Relaxed structures: Fd-3m Si(110) on Pnma LaFeO3(100)

2 cells of Si(110) on 1 of LaFeO3(100), with [001] along [001]; the film is strained by +1.9% and +1.8% in the plane and −0.8% along its normal. The learned potential PET-MAD placed the film on the substrate, for up to three pairs of terminations. DFT then relaxed up to 6 Å on each side of the interface, with the rest of the substrate held and the rest of the film rigid, and the same atoms of each slab alone.

The interface (Fe14H4La14O42Si48), relaxed in r2SCAN+rVV10:
122
Lattice="5.5332 0 0 0 7.8196 0 0 0 56" pbc="T T F"
O 3.807 0.089 6.856
O 3.803 3.819 6.855
O 0.402 1.957 7.726
La 2.934 5.866 7.686
Fe 5.383 0.086 7.9
La 2.817 1.957 7.908
Fe 5.381 3.827 7.899
O 5.338 5.861 7.892
O 1.54 4.141 8.926
O 1.538 7.588 8.922
O 4.352 0.262 9.494
O 4.351 3.643 9.493
La 0.08 5.864 10.376
O 2.384 1.955 10.518
O 3.104 5.865 10.544
Fe 2.748 0.021 10.556
Fe 2.749 3.89 10.556
La 5.513 1.955 10.76
O 1.223 4.206 11.779
O 1.223 7.522 11.78
O 3.972 0.311 12.12
O 3.972 3.599 12.12
O 0.413 1.955 13.246
La 2.731 5.865 13.158
Fe 0 0 13.323
Fe 0 3.91 13.323
O 5.12 5.865 13.401
La 2.802 1.955 13.489
O 1.561 4.221 14.527
O 1.561 7.508 14.527
O 4.328 0.311 14.892
O 4.328 3.599 14.892
La 0.035 5.865 15.93
O 2.353 1.955 16.018
Fe 2.767 0 16.095
Fe 2.767 3.91 16.095
O 3.18 5.865 16.173
La 5.498 1.955 16.261
O 1.206 4.221 17.299
O 1.206 7.508 17.299
O 3.972 0.311 17.664
O 3.972 3.599 17.664
La 2.731 5.865 18.701
O 0.413 1.955 18.789
Fe 0 0 18.867
Fe 0 3.91 18.867
O 5.12 5.865 18.945
La 2.802 1.955 19.033
O 1.561 4.221 20.071
O 1.561 7.508 20.071
O 4.334 0.266 20.478
O 4.334 3.644 20.478
O 2.435 1.955 21.546
La 0.018 5.865 21.462
La 0.025 1.955 21.698
Fe 2.753 3.928 21.655
O 3.111 5.865 21.742
Fe 2.753 7.802 21.655
O 1.127 4.11 22.767
O 1.127 7.62 22.767
O 3.709 0.212 23.437
O 3.709 3.698 23.436
O 5.154 5.865 24.006
O 0.207 1.955 24.066
Fe 5.425 3.955 24.271
La 2.659 5.865 24.294
Fe 5.425 7.775 24.271
La 2.523 1.955 24.536
O 1.384 4.035 25.62
O 1.384 7.695 25.62
Si 4.67 1.955 26.948
Si 4.573 5.865 26.988
Si 0.481 3.957 27.076
Si 0.482 7.773 27.077
Si 1.941 0.001 28.935
Si 3.314 1.955 28.889
Si 1.941 3.908 28.933
Si 3.286 5.864 28.942
Si 0.51 0.006 30.82
Si 4.671 1.954 30.829
Si 0.51 3.902 30.819
Si 4.688 5.863 30.84
Si 3.274 1.954 32.735
Si 1.909 3.908 32.735
Si 3.274 5.864 32.735
Si 1.909 7.818 32.735
Si 4.675 1.954 34.639
Si 0.507 3.909 34.639
Si 4.675 5.863 34.639
Si 0.507 7.819 34.639
Si 3.274 1.954 36.543
Si 1.909 3.908 36.543
Si 3.274 5.864 36.543
Si 1.909 7.818 36.543
Si 4.675 1.954 38.448
Si 0.507 3.909 38.447
Si 4.675 5.863 38.448
Si 0.507 7.819 38.447
Si 3.274 1.954 40.351
Si 1.909 3.908 40.352
Si 3.274 5.864 40.351
Si 1.909 7.818 40.352
Si 4.675 1.954 42.256
Si 0.507 3.909 42.256
Si 4.675 5.863 42.256
Si 0.507 7.819 42.256
Si 1.91 0.004 44.153
Si 3.271 1.959 44.152
Si 1.91 3.913 44.153
Si 3.271 5.868 44.152
Si 0.5 0.007 46.046
Si 4.681 1.962 46.046
Si 0.5 3.917 46.046
Si 4.681 5.871 46.046
Si 1.928 0.01 47.914
Si 3.252 1.967 47.913
Si 1.928 3.92 47.914
Si 3.252 5.877 47.913
H 1.102 0.011 49.161
H 4.079 1.968 49.158
H 1.102 3.921 49.161
H 4.079 5.878 49.158

The strained slab of Fd-3m Si(110) alone (H4Si48), relaxed in r2SCAN+rVV10:
52
Lattice="5.5332 0 0 0 7.8196 0 0 0 35.84" pbc="T T F"
Si 4.554 5.856 6.834
Si 4.587 1.945 6.863
Si 0.137 3.912 7.518
Si 0.137 7.798 7.519
Si 3.3 1.946 8.847
Si 3.297 5.856 8.845
Si 1.978 3.898 8.888
Si 1.977 7.813 8.89
Si 4.66 1.946 10.773
Si 0.492 3.899 10.774
Si 4.662 5.856 10.77
Si 0.491 7.813 10.775
Si 3.268 1.946 12.684
Si 1.902 3.901 12.684
Si 3.268 5.856 12.684
Si 1.902 7.811 12.684
Si 4.669 1.946 14.588
Si 0.501 3.901 14.588
Si 4.669 5.856 14.588
Si 0.501 7.811 14.588
Si 3.268 1.946 16.492
Si 1.902 3.901 16.493
Si 3.268 5.856 16.492
Si 1.902 7.811 16.493
Si 4.669 1.946 18.397
Si 0.501 3.901 18.396
Si 4.669 5.856 18.397
Si 0.501 7.811 18.396
Si 3.268 1.946 20.301
Si 1.902 3.901 20.301
Si 3.268 5.856 20.301
Si 1.902 7.811 20.301
Si 4.669 1.946 22.205
Si 0.501 3.901 22.205
Si 4.669 5.856 22.205
Si 0.501 7.811 22.205
Si 3.264 1.951 24.101
Si 1.904 3.906 24.102
Si 3.264 5.861 24.101
Si 1.904 7.816 24.102
Si 0.493 0 25.995
Si 4.675 1.954 25.995
Si 0.493 3.909 25.995
Si 4.675 5.864 25.995
Si 1.921 0.003 27.863
Si 3.245 1.96 27.863
Si 1.921 3.913 27.863
Si 3.245 5.87 27.863
H 1.096 0.004 29.11
H 4.073 1.961 29.107
H 1.096 3.913 29.11
H 4.073 5.87 29.107

The interface (Fe14H4La14O42Si48), relaxed in r2SCAN+rVV10:
122
Lattice="5.5332 0 0 0 7.8196 0 0 0 56" pbc="T T F"
O 3.826 0.021 6.931
O 2.05 3.878 6.874
Fe 0.411 3.865 7.822
O 5.289 5.624 7.822
Fe 5.365 0.057 7.943
O 0.181 1.993 7.867
La 2.92 5.769 7.901
La 2.816 1.887 7.985
O 1.488 7.561 8.818
O 4.061 3.632 9.334
O 1.283 4.092 9.464
O 4.355 0.176 9.578
La 0.024 5.834 10.516
O 2.352 1.876 10.591
O 3.069 5.876 10.647
Fe 2.776 0.005 10.713
La 5.479 2.037 10.735
Fe 2.728 3.854 10.688
O 1.2 7.496 11.839
O 1.254 4.212 11.983
O 3.972 0.311 12.213
O 3.972 3.599 12.213
O 0.413 1.955 13.338
La 2.731 5.865 13.25
Fe 0 0 13.416
Fe 0 3.91 13.416
O 5.12 5.865 13.494
La 2.802 1.955 13.582
O 1.561 4.221 14.62
O 1.561 7.508 14.62
O 4.328 0.311 14.984
O 4.328 3.599 14.984
La 0.035 5.865 16.022
O 2.353 1.955 16.11
Fe 2.767 0 16.188
Fe 2.767 3.91 16.188
O 3.18 5.865 16.266
La 5.498 1.955 16.354
O 1.206 4.221 17.392
O 1.206 7.508 17.392
O 3.972 0.311 17.756
O 3.972 3.599 17.756
La 2.731 5.865 18.794
O 0.413 1.955 18.882
Fe 0 0 18.96
Fe 0 3.91 18.96
O 5.12 5.865 19.038
La 2.802 1.955 19.126
O 1.561 4.221 20.163
O 1.561 7.508 20.163
O 4.318 3.638 20.496
O 4.332 0.287 20.562
O 2.361 1.989 21.598
La 0.019 5.862 21.603
Fe 2.728 0.042 21.716
Fe 2.783 3.937 21.714
La 5.496 1.963 21.846
O 3.137 5.895 21.793
O 1.118 7.62 22.84
O 4.02 3.538 23.185
O 1.371 4.196 23.162
O 3.75 0.352 23.439
O 5.107 5.914 24.15
O 0.337 1.958 24.23
La 2.682 6.008 24.276
Fe 5.417 0.05 24.426
Fe 5.401 4.003 24.478
La 2.636 2.166 24.599
O 3.566 4.365 25.766
O 1.288 7.319 25.76
Si 4.462 1.108 26.981
Si 0.354 3.053 27.035
Si 4.467 4.88 27.116
Si 0.278 7.004 27.086
Si 3.058 1.107 28.89
Si 1.729 3.071 28.926
Si 3.039 5.045 28.974
Si 1.678 6.977 28.971
Si 4.429 1.133 30.817
Si 0.283 3.075 30.815
Si 4.461 5.038 30.849
Si 0.262 7.005 30.853
Si 3.041 1.131 32.739
Si 1.675 3.086 32.739
Si 3.041 5.041 32.739
Si 1.675 6.996 32.739
Si 4.442 1.131 34.644
Si 0.274 3.086 34.643
Si 4.442 5.041 34.644
Si 0.274 6.996 34.643
Si 3.041 1.131 36.547
Si 1.675 3.086 36.548
Si 3.041 5.041 36.547
Si 1.675 6.996 36.548
Si 4.442 1.131 38.452
Si 0.274 3.086 38.452
Si 4.442 5.041 38.452
Si 0.274 6.996 38.452
Si 3.041 1.131 40.356
Si 1.675 3.086 40.356
Si 3.041 5.041 40.356
Si 1.675 6.996 40.356
Si 4.442 1.131 42.26
Si 0.274 3.086 42.26
Si 4.442 5.041 42.26
Si 0.274 6.996 42.26
Si 3.037 1.136 44.156
Si 1.677 3.091 44.157
Si 3.037 5.046 44.156
Si 1.677 7.001 44.157
Si 4.448 1.139 46.05
Si 0.266 3.094 46.05
Si 4.448 5.049 46.05
Si 0.266 7.004 46.05
Si 3.018 1.145 47.918
Si 1.694 3.098 47.918
Si 3.018 5.055 47.918
Si 1.694 7.007 47.918
H 3.846 1.146 49.162
H 0.869 3.098 49.165
H 3.846 5.056 49.162
H 0.869 7.008 49.165
